Relaxed structures from a DFT study of an O vacancy near the interface of amorphous SiO2 on β-Ga2O3(-201)

They can include metastable forms and reference structures, such as a clean host or a free molecule. Learned potentials proposed many of the starting structures, and made any amorphous part.

A reaction's end (Ga60H2O155Si33), relaxed in r2SCAN:
250
Lattice="10.5862 0 0 0.3246 10.5813 0 0 0 27.0751" pbc="T T T"
Ga 4.097 6.854 0.303
Ga 7.995 0.608 0.379
Ga 10.264 2.901 0.648
Ga 1.759 4.777 0.692
O 9.785 1.117 0.843
O 3.513 5.18 0.84
O 5.823 7.19 0.9
O 8.049 9.409 0.9
O 1.429 3.039 1.117
O 8.962 6.545 1.056
O 2.071 0.336 1.222
Ga 6.375 8.854 1.327
O 10.761 8.892 1.27
O 6.942 1.655 1.416
O 3.034 8.014 1.387
O 4.118 2.394 1.479
O 6.296 4.489 1.46
O 5.135 10.128 1.527
O 9.071 3.871 1.581
O 0.833 5.99 1.693
Ga 4.558 4.105 2.216
Ga 0.155 0.088 2.284
Ga 5.318 1.227 2.346
Ga 7.442 3.251 2.314
Ga 6.586 6.119 2.327
Ga 9.034 8.47 2.277
Ga 2.476 2.108 2.407
Ga 1.478 7.559 2.434
Ga 3.526 9.621 2.422
Ga 9.692 5.473 2.543
O 7.202 8.008 2.978
O 0.792 1.536 3.317
O 1.707 9.327 3.333
O 9.526 10.064 3.267
O 2.979 3.693 3.402
O 5.078 5.694 3.384
O 10.04 7.295 3.421
O 3.489 0.758 3.461
O 5.783 2.888 3.461
O 7.952 5.32 3.453
O 6.368 0.108 3.641
O 8.532 2.286 3.661
O 10.718 4.39 3.737
O 4.541 8.55 3.679
O 2.32 6.55 3.795
Ga 8.035 0.613 4.179
Ga 10.228 2.693 4.204
Ga 1.844 4.832 4.237
Ga 4.047 6.884 4.269
Ga 6.2 9.052 4.264
Ga 1.536 9.437 5.229
Ga 3.409 0.95 5.303
Ga 5.589 3.097 5.268
Ga 7.771 5.234 5.297
Ga 9.934 7.332 5.29
O 3.212 9.854 5.848
O 5.09 1.423 5.877
O 7.278 3.564 5.873
O 9.46 5.661 5.896
O 1.025 7.786 5.861
O 0.035 0.053 5.998
O 6.578 6.433 6.014
O 8.722 8.526 5.989
O 7.881 0.727 6.057
O 2.252 2.156 6.077
O 10.085 2.825 6.075
O 4.432 4.283 6.064
O 1.671 4.933 6.1
O 3.846 7.05 6.11
O 6.016 9.177 6.086
Ga 9.387 10.05 7.04
Ga 6.098 0.373 7.119
Ga 0.68 1.576 7.07
Ga 8.292 2.472 7.084
Ga 2.886 3.698 7.1
Ga 10.502 4.561 7.115
Ga 5.052 5.807 7.099
Ga 2.077 6.688 7.091
Ga 7.202 7.932 7.101
Ga 4.23 8.812 7.117
O 9.488 1.228 8.09
O 3.273 5.435 8.114
O 0.535 6.095 8.138
O 5.451 7.563 8.091
O 2.682 8.22 8.121
O 7.614 9.687 8.081
O 4.849 10.374 8.105
O 6.767 1.887 8.182
O 1.102 3.325 8.153
O 8.95 3.959 8.175
O 1.673 0.493 8.295
O 3.921 2.651 8.347
O 6.101 4.738 8.315
O 8.251 6.825 8.292
O 10.406 8.961 8.257
Ga 3.348 0.986 8.883
Ga 7.778 5.16 8.921
Ga 9.937 7.29 8.851
Ga 1.503 9.403 8.878
Ga 5.594 3.087 8.97
Ga 9.339 1.351 9.938
Ga 7.448 9.807 9.948
Ga 0.957 3.431 10.028
Ga 3.122 5.551 9.967
Ga 5.294 7.663 9.954
O 7.01 8.085 10.406
O 9.158 10.252 10.415
O 4.821 5.973 10.459
O 0.415 1.775 10.572
O 2.639 3.896 10.598
O 3.123 1.173 10.702
O 9.823 7.32 10.707
O 4.212 8.934 10.664
O 1.315 9.446 10.718
O 5.983 0.345 10.833
O 5.596 3.25 10.829
O 7.667 5.194 10.791
O 2.03 6.8 10.755
O 10.376 4.58 10.93
O 8.314 2.296 11.259
Ga 0.508 6.186 11.701
Ga 7.987 7.042 11.656
Ga 2.71 8.387 11.741
Ga 10.192 9.174 11.652
Ga 4.593 10.56 11.721
Ga 5.741 4.946 11.809
Ga 1.463 0.716 11.895
Ga 6.432 1.87 11.997
Ga 3.538 2.868 12.012
Ga 8.79 4.126 11.98
O 8.596 8.671 12.498
O 6.373 6.495 12.613
O 10.382 0.171 12.668
O 4.727 1.578 12.726
O 2.998 10.048 12.653
O 0.703 7.864 12.837
O 1.934 2.323 12.899
O 4.205 4.46 12.857
Ga 9.09 1.378 12.978
O 1.475 5.177 13.003
O 8.998 5.911 12.952
O 3.724 7.355 12.969
O 6.958 3.647 13.169
O 7.421 0.721 13.29
O 9.698 3.081 13.344
Ga 7.196 9.475 13.413
Ga 3.143 5.778 13.625
Ga 0.855 3.564 13.717
Ga 5.497 7.778 13.71
Si 8.464 6.488 14.469
Si 0.587 7.85 14.473
O 7.444 7.718 14.607
H 4.63 0.867 14.834
Si 6.994 3.802 14.832
O 1.748 6.85 15.034
O 0.887 9.348 14.958
O 9.863 7.107 15.07
O 7.879 5.126 15.175
O 4.797 7.286 15.336
O 0.772 4.195 15.435
H 4.73 0.531 15.489
O 7.631 2.457 15.494
O 5.51 3.932 15.512
O 9.257 0.355 15.609
O 3.183 5.146 15.684
Si 1.546 5.491 15.949
Si 0.484 10.414 16.096
O 1.141 1.121 16.288
Si 8.093 1.203 16.393
O 3.216 2.772 16.432
Si 4.191 4.053 16.422
Si 4.819 8.006 16.741
O 6.856 0.3 16.924
O 3.86 9.337 16.866
O 6.338 8.446 17.159
Si 2.102 1.981 17.297
O 0.972 5.952 17.361
O 0.503 9.539 17.445
O 8.895 1.694 17.7
O 4.212 7.067 17.938
O 4.505 4.508 17.953
Si 6.727 9.746 18.022
O 2.999 1.03 18.224
O 8.059 4.115 18.163
O 1.269 2.925 18.324
Si 3.785 10.084 18.313
Si 10.75 6.259 18.734
O 9.128 6.4 18.655
Si 8.419 2.701 18.849
Si 4.859 5.872 18.795
O 6.457 6.119 18.8
O 5.339 10.101 18.846
Si 0.976 9.19 18.951
O 7.967 9.477 19.041
Si 7.884 5.447 19.074
O 2.564 9.418 19.174
O 0.718 7.643 19.306
O 7.049 2.169 19.547
Si 0.589 3.43 19.718
O 0.516 5.043 19.718
O 9.681 2.818 19.849
O 10.532 10.083 19.844
O 4.285 5.891 20.31
Si 8.985 9.775 20.275
O 7.895 4.97 20.621
Si 6.932 1.543 21.048
O 8.095 0.441 21.11
O 1.368 3.052 21.059
O 5.486 0.866 21.292
O 9.085 8.54 21.321
O 3.306 10.278 21.723
Si 4.379 5.587 21.918
Si 7.293 4.352 21.999
O 3.532 2.301 22.139
O 7.319 2.733 22.067
O 5.727 4.723 22.141
Si 4.123 0.818 22.161
Si 2.324 3.336 22.326
O 3.017 4.795 22.324
O 0.873 8.786 22.541
Si 9.812 8.656 22.773
Si 2.152 9.777 22.816
O 4.502 6.873 22.904
O 8.256 4.925 23.155
O 1.177 0.587 23.288
O 9.273 10.014 23.498
O 9.305 7.351 23.591
O 4.516 0.536 23.704
O 1.475 3.094 23.714
O 3.049 9.189 24.022
Si 8.253 6.218 24.128
O 6.714 6.631 24.251
Si 0.927 1.72 24.389
Si 5.207 7.185 24.365
O 5.525 8.77 24.61
Si 4.392 9.892 24.64
O 9.935 1.607 24.75
Si 8.996 0.253 24.891
O 8.701 5.788 25.605
O 4.266 6.7 25.573
O 7.678 0.739 25.659
O 1.687 1.417 25.804
O 9.917 9.703 25.911
O 4.082 10.442 26.133
O 10.803 7.229 26.305
O 1.794 9.37 26.331
Si 2.259 0.158 26.668
O 10.704 4.637 26.711
Si 0.36 8.779 26.694
Si 9.773 6.039 26.764

A reaction's end (Ga60H2O155Si33), relaxed in r2SCAN:
250
Lattice="10.5862 0 0 0.3246 10.5813 0 0 0 27.0751" pbc="T T T"
Ga 4.096 6.851 0.296
Ga 7.993 0.605 0.376
Ga 10.259 2.902 0.64
Ga 1.758 4.774 0.688
O 9.781 1.119 0.842
O 3.511 5.178 0.834
O 5.821 7.188 0.895
O 8.046 9.406 0.893
O 1.423 3.037 1.115
O 8.966 6.556 1.058
O 2.066 0.335 1.22
Ga 6.373 8.852 1.323
O 10.766 8.89 1.267
O 6.935 1.653 1.407
O 3.032 8.011 1.378
O 4.111 2.39 1.47
O 6.29 4.489 1.452
O 5.131 10.123 1.521
O 9.064 3.876 1.568
O 0.831 5.989 1.686
Ga 4.553 4.1 2.209
Ga 0.152 0.085 2.277
Ga 5.312 1.224 2.337
Ga 7.436 3.25 2.301
Ga 6.579 6.117 2.322
Ga 9.033 8.462 2.266
Ga 2.471 2.104 2.402
Ga 1.478 7.556 2.427
Ga 3.524 9.616 2.416
Ga 9.688 5.473 2.54
O 7.2 8.004 2.972
O 0.789 1.531 3.312
O 1.708 9.321 3.326
O 9.522 10.058 3.255
O 5.775 2.884 3.448
O 2.974 3.69 3.396
O 7.948 5.319 3.444
O 5.074 5.689 3.382
O 10.04 7.292 3.417
O 3.486 0.753 3.452
O 6.361 0.104 3.63
O 8.526 2.283 3.644
O 10.714 4.387 3.726
O 4.538 8.545 3.673
O 2.317 6.546 3.789
Ga 8.03 0.608 4.16
Ga 10.222 2.69 4.188
Ga 1.839 4.829 4.23
Ga 4.044 6.88 4.266
Ga 6.197 9.047 4.258
Ga 1.534 9.427 5.219
Ga 3.406 0.941 5.294
Ga 5.577 3.094 5.255
Ga 7.761 5.234 5.287
Ga 9.928 7.327 5.284
O 3.207 9.845 5.841
O 5.085 1.419 5.866
O 7.268 3.561 5.852
O 9.451 5.656 5.887
O 1.019 7.78 5.857
O 0.03 0.041 5.978
O 7.876 0.718 6.036
O 6.57 6.431 6.008
O 8.714 8.518 5.981
O 2.246 2.15 6.061
O 10.079 2.819 6.056
O 4.419 4.28 6.052
O 1.658 4.931 6.093
O 3.84 7.048 6.108
O 6.011 9.173 6.079
Ga 0.675 1.565 7.044
Ga 9.382 10.041 7.022
Ga 6.092 0.363 7.106
Ga 8.286 2.465 7.051
Ga 2.874 3.693 7.087
Ga 10.493 4.559 7.106
Ga 5.042 5.803 7.091
Ga 2.063 6.686 7.091
Ga 7.194 7.931 7.096
Ga 4.221 8.805 7.116
O 9.486 1.214 8.052
O 1.093 3.317 8.136
O 8.941 3.949 8.149
O 3.255 5.428 8.103
O 0.518 6.098 8.137
O 5.448 7.558 8.093
O 2.671 8.215 8.12
O 7.61 9.684 8.076
O 4.836 10.369 8.089
O 6.767 1.879 8.153
O 1.66 0.487 8.283
O 3.909 2.643 8.332
O 6.092 4.725 8.292
O 8.24 6.826 8.29
O 10.394 8.962 8.258
Ga 3.337 0.98 8.867
Ga 5.589 3.07 8.939
Ga 7.77 5.152 8.893
Ga 9.92 7.294 8.856
Ga 1.493 9.398 8.879
Ga 9.34 1.349 9.881
Ga 7.429 9.828 9.945
Ga 0.954 3.422 10.009
Ga 3.105 5.539 9.955
Ga 5.303 7.642 9.959
O 4.807 5.948 10.431
O 7.009 8.109 10.425
O 9.141 10.265 10.43
O 0.402 1.771 10.563
O 2.63 3.883 10.592
O 5.915 0.372 10.737
O 3.092 1.158 10.686
O 9.795 7.354 10.722
O 4.21 8.901 10.675
O 1.306 9.441 10.721
O 5.582 3.227 10.796
O 7.654 5.205 10.755
O 2.024 6.795 10.758
O 10.378 4.613 10.864
O 8.329 2.359 11.135
Ga 0.493 6.194 11.687
Ga 7.967 7.072 11.673
Ga 10.175 9.183 11.667
Ga 4.576 10.55 11.686
Ga 5.73 4.9 11.768
Ga 2.712 8.363 11.756
Ga 1.459 0.688 11.88
Ga 6.403 1.849 11.947
Ga 8.796 4.143 11.889
Ga 3.519 2.832 12.008
O 6.334 6.47 12.528
O 8.6 8.677 12.595
O 2.998 10.026 12.648
O 10.384 0.175 12.672
O 4.711 1.542 12.715
Ga 9.107 1.435 12.805
O 4.191 4.425 12.834
O 0.692 7.854 12.841
O 1.915 2.302 12.894
O 8.983 5.887 12.916
O 1.437 5.158 12.986
O 3.711 7.301 12.991
O 7.47 0.757 13.074
O 6.922 3.624 13.133
H 5.823 9.158 13.162
O 9.684 3.112 13.275
Ga 3.104 5.719 13.594
Ga 0.834 3.544 13.707
Ga 5.502 7.606 13.745
Ga 7.545 9.544 13.836
Si 8.451 6.386 14.446
O 7.336 7.529 14.544
Si 0.55 7.835 14.477
Si 6.98 3.729 14.795
O 1.694 6.825 15.039
O 9.795 7.114 15.047
O 0.848 9.33 14.971
O 7.925 5.012 15.155
H 7.119 10.013 15.203
O 7.58 2.366 15.45
O 0.757 4.171 15.428
O 4.76 7.345 15.384
O 5.507 3.925 15.496
O 9.225 0.291 15.7
O 3.167 5.125 15.659
Si 1.528 5.467 15.951
Si 0.474 10.389 16.133
O 1.14 1.094 16.321
Si 8.069 1.189 16.44
O 3.232 2.748 16.441
Si 4.19 4.047 16.41
Si 4.814 8.069 16.782
O 3.86 9.401 16.91
O 6.82 0.426 17.145
O 6.336 8.515 17.187
Si 2.103 1.975 17.314
O 0.964 5.927 17.369
O 0.527 9.496 17.467
O 8.931 1.765 17.676
O 4.5 4.544 17.928
O 4.215 7.116 17.972
Si 6.699 9.778 18.122
O 8.062 4.138 18.184
O 2.986 1.054 18.286
O 1.27 2.949 18.316
Si 3.769 10.106 18.378
Si 10.757 6.253 18.749
O 9.137 6.415 18.67
Si 4.862 5.895 18.792
O 6.462 6.141 18.79
Si 8.439 2.723 18.858
O 5.305 10.082 18.949
Si 0.976 9.175 18.984
Si 7.885 5.471 19.086
O 7.941 9.446 19.117
O 2.554 9.426 19.227
O 0.741 7.625 19.333
O 7.084 2.177 19.569
Si 0.606 3.432 19.725
O 0.523 5.043 19.74
O 9.697 2.826 19.865
O 10.52 10.072 19.856
O 4.303 5.884 20.313
Si 8.983 9.767 20.319
O 7.888 5 20.635
O 8.111 0.444 21.149
Si 6.962 1.56 21.071
O 1.405 3.044 21.052
O 5.509 0.896 21.311
O 9.1 8.53 21.358
O 3.33 10.3 21.739
Si 4.39 5.594 21.924
Si 7.303 4.37 22.014
O 7.349 2.752 22.086
Si 4.149 0.835 22.182
O 3.553 2.317 22.18
O 5.734 4.726 22.163
Si 2.337 3.346 22.334
O 3.023 4.809 22.329
O 0.898 8.793 22.552
Si 9.84 8.656 22.799
Si 2.173 9.791 22.824
O 4.516 6.886 22.902
O 8.275 4.943 23.162
O 1.186 0.597 23.294
O 9.3 10.02 23.51
O 9.336 7.357 23.626
O 4.55 0.538 23.72
O 1.472 3.108 23.712
O 3.069 9.202 24.029
Si 8.267 6.229 24.141
O 6.728 6.645 24.247
Si 0.933 1.733 24.391
Si 5.218 7.19 24.368
O 5.536 8.771 24.636
Si 4.41 9.9 24.654
O 9.943 1.617 24.759
Si 9.005 0.262 24.899
O 8.696 5.791 25.62
O 4.273 6.69 25.567
O 7.681 0.747 25.656
O 1.696 1.429 25.805
O 9.917 9.712 25.924
O 4.088 10.454 26.141
O 0.222 7.233 26.302
O 1.796 9.378 26.322
Si 2.261 0.166 26.666
O 10.708 4.64 26.706
Si 0.366 8.783 26.691
Si 9.78 6.044 26.768

A reaction's end (Ga60O155Si33), relaxed in r2SCAN:
248
Lattice="10.5862 0 0 0.3246 10.5813 0 0 0 27.0751" pbc="T T T"
Ga 4.097 6.859 0.308
Ga 7.995 0.612 0.382
Ga 10.264 2.905 0.652
Ga 1.759 4.781 0.697
O 9.786 1.121 0.846
O 3.513 5.184 0.844
O 5.823 7.194 0.905
O 8.049 9.413 0.904
O 1.43 3.042 1.12
O 8.963 6.547 1.057
O 2.072 0.341 1.225
Ga 6.375 8.858 1.334
O 10.76 8.897 1.273
O 6.943 1.659 1.421
O 3.034 8.018 1.392
O 4.119 2.398 1.485
O 6.295 4.492 1.466
O 5.135 10.132 1.532
O 9.071 3.874 1.586
O 0.834 5.994 1.698
Ga 4.558 4.109 2.223
Ga 0.154 0.093 2.288
Ga 7.442 3.255 2.319
Ga 6.585 6.122 2.333
Ga 9.034 8.476 2.282
Ga 5.319 1.231 2.352
Ga 2.476 2.112 2.412
Ga 1.478 7.563 2.44
Ga 3.526 9.625 2.427
Ga 9.692 5.477 2.546
O 7.202 8.011 2.983
O 0.791 1.54 3.321
O 1.707 9.331 3.338
O 9.526 10.069 3.272
O 2.979 3.697 3.406
O 5.077 5.697 3.389
O 10.04 7.299 3.425
O 3.489 0.761 3.466
O 5.783 2.891 3.467
O 7.952 5.324 3.458
O 6.368 0.112 3.647
O 8.532 2.29 3.668
O 10.718 4.394 3.741
O 4.54 8.554 3.684
O 2.32 6.553 3.8
Ga 8.035 0.617 4.186
Ga 10.228 2.697 4.21
Ga 1.843 4.835 4.244
Ga 4.047 6.887 4.276
Ga 6.199 9.055 4.271
Ga 1.536 9.439 5.235
Ga 3.41 0.952 5.309
Ga 5.59 3.098 5.275
Ga 7.772 5.236 5.303
Ga 9.934 7.335 5.296
O 5.092 1.424 5.884
O 7.279 3.566 5.88
O 9.461 5.663 5.901
O 1.026 7.788 5.866
O 3.212 9.855 5.854
O 0.037 0.055 6.005
O 6.578 6.433 6.022
O 8.721 8.528 5.995
O 7.882 0.73 6.064
O 2.253 2.158 6.084
O 10.087 2.828 6.082
O 4.433 4.283 6.072
O 1.673 4.935 6.107
O 3.847 7.051 6.117
O 6.016 9.179 6.093
Ga 9.387 10.052 7.047
Ga 6.097 0.375 7.129
Ga 0.682 1.578 7.078
Ga 8.293 2.474 7.092
Ga 2.888 3.698 7.109
Ga 10.503 4.562 7.121
Ga 5.053 5.806 7.107
Ga 2.078 6.689 7.098
Ga 7.202 7.934 7.108
Ga 4.231 8.814 7.124
O 9.489 1.231 8.097
O 3.274 5.435 8.122
O 0.536 6.096 8.142
O 5.45 7.563 8.098
O 2.682 8.221 8.127
O 7.614 9.688 8.09
O 4.849 10.375 8.114
O 6.768 1.889 8.192
O 1.104 3.327 8.161
O 8.951 3.961 8.182
O 1.676 0.496 8.305
O 6.099 4.737 8.327
O 8.251 6.826 8.298
O 10.406 8.963 8.261
O 3.922 2.65 8.358
Ga 3.351 0.985 8.898
Ga 7.777 5.162 8.927
Ga 9.937 7.291 8.854
Ga 1.502 9.405 8.881
Ga 5.593 3.086 8.985
Ga 9.34 1.354 9.946
Ga 0.962 3.431 10.037
Ga 3.125 5.547 9.976
Ga 5.293 7.664 9.96
Ga 7.447 9.809 9.958
O 7.01 8.084 10.41
O 9.159 10.253 10.419
O 4.823 5.973 10.471
O 0.417 1.776 10.579
O 2.643 3.895 10.611
O 3.13 1.174 10.718
O 9.825 7.321 10.71
O 4.214 8.935 10.676
O 1.316 9.447 10.721
O 5.983 0.343 10.85
O 5.591 3.245 10.846
O 7.666 5.194 10.799
O 2.031 6.798 10.758
O 10.376 4.58 10.936
O 8.313 2.294 11.27
Ga 0.508 6.186 11.705
Ga 7.988 7.043 11.658
Ga 2.706 8.387 11.743
Ga 10.194 9.176 11.654
Ga 4.595 10.559 11.746
Ga 5.745 4.947 11.821
Ga 1.465 0.718 11.905
Ga 6.429 1.864 12.017
Ga 3.547 2.861 12.028
Ga 8.79 4.126 11.987
O 8.597 8.674 12.496
O 6.377 6.5 12.626
O 10.383 0.171 12.672
O 2.993 10.044 12.663
O 4.731 1.569 12.76
O 0.706 7.865 12.839
O 1.935 2.323 12.909
O 4.209 4.459 12.869
Ga 9.092 1.379 12.984
O 1.474 5.178 13.009
O 9.002 5.918 12.956
O 3.72 7.354 12.971
O 6.963 3.657 13.175
O 7.426 0.718 13.309
O 9.7 3.083 13.351
Ga 7.211 9.467 13.437
Ga 3.143 5.777 13.629
Ga 0.857 3.565 13.722
Ga 5.486 7.79 13.702
Si 8.472 6.5 14.472
Si 0.596 7.853 14.475
O 7.461 7.74 14.613
Si 7.001 3.816 14.837
O 1.758 6.852 15.036
O 0.894 9.352 14.957
O 9.874 7.109 15.075
O 7.881 5.143 15.18
O 4.811 7.283 15.335
O 0.775 4.195 15.442
O 7.644 2.471 15.493
O 5.52 3.941 15.523
O 9.26 0.358 15.608
O 3.183 5.141 15.69
Si 1.548 5.493 15.953
Si 0.488 10.418 16.095
O 1.143 1.126 16.286
Si 8.092 1.207 16.384
O 3.242 2.752 16.424
Si 4.196 4.052 16.425
Si 4.834 8.014 16.735
O 3.889 9.358 16.844
O 6.84 0.309 16.893
O 6.353 8.446 17.161
Si 2.11 1.984 17.293
O 0.974 5.962 17.362
O 0.508 9.54 17.441
O 8.884 1.684 17.703
O 4.219 7.08 17.932
O 4.496 4.514 17.957
Si 6.733 9.759 18.008
O 2.991 1.031 18.231
O 8.065 4.117 18.157
O 1.281 2.942 18.313
Si 3.796 10.089 18.301
Si 10.749 6.265 18.733
O 9.127 6.405 18.651
Si 8.419 2.703 18.847
Si 4.857 5.881 18.793
O 6.457 6.116 18.797
O 5.349 10.112 18.838
Si 0.987 9.192 18.947
O 7.983 9.507 19.022
Si 7.886 5.448 19.069
O 2.579 9.405 19.155
O 0.717 7.649 19.308
O 7.047 2.181 19.548
Si 0.595 3.434 19.709
O 0.514 5.046 19.716
O 9.689 2.816 19.837
O 10.548 10.092 19.84
O 4.283 5.906 20.308
Si 8.997 9.79 20.264
O 7.901 4.968 20.616
Si 6.935 1.549 21.048
O 1.375 3.054 21.05
O 8.107 0.455 21.102
O 5.493 0.862 21.296
O 9.086 8.555 21.311
O 3.308 10.277 21.722
Si 4.379 5.594 21.914
Si 7.294 4.357 21.995
O 3.536 2.301 22.13
O 7.319 2.738 22.069
O 5.729 4.731 22.131
Si 4.126 0.817 22.159
Si 2.328 3.336 22.319
O 3.02 4.796 22.318
O 0.871 8.791 22.538
Si 9.809 8.665 22.766
Si 2.152 9.779 22.815
O 4.5 6.874 22.906
O 8.255 4.933 23.151
O 1.178 0.59 23.286
O 9.272 10.021 23.497
O 9.299 7.36 23.582
O 4.512 0.539 23.704
O 1.479 3.095 23.707
O 3.046 9.192 24.022
Si 8.253 6.224 24.126
O 6.712 6.633 24.254
Si 0.93 1.723 24.387
Si 5.205 7.188 24.367
O 5.523 8.773 24.609
Si 4.389 9.895 24.641
O 9.938 1.61 24.749
Si 8.997 0.258 24.892
O 8.706 5.796 25.601
O 4.266 6.705 25.577
O 7.68 0.745 25.662
O 1.689 1.421 25.803
O 9.917 9.706 25.911
O 4.082 10.444 26.134
O 10.805 7.234 26.308
O 1.793 9.375 26.335
Si 2.26 0.163 26.67
O 10.705 4.641 26.715
Si 0.36 8.784 26.696
Si 9.774 6.043 26.765
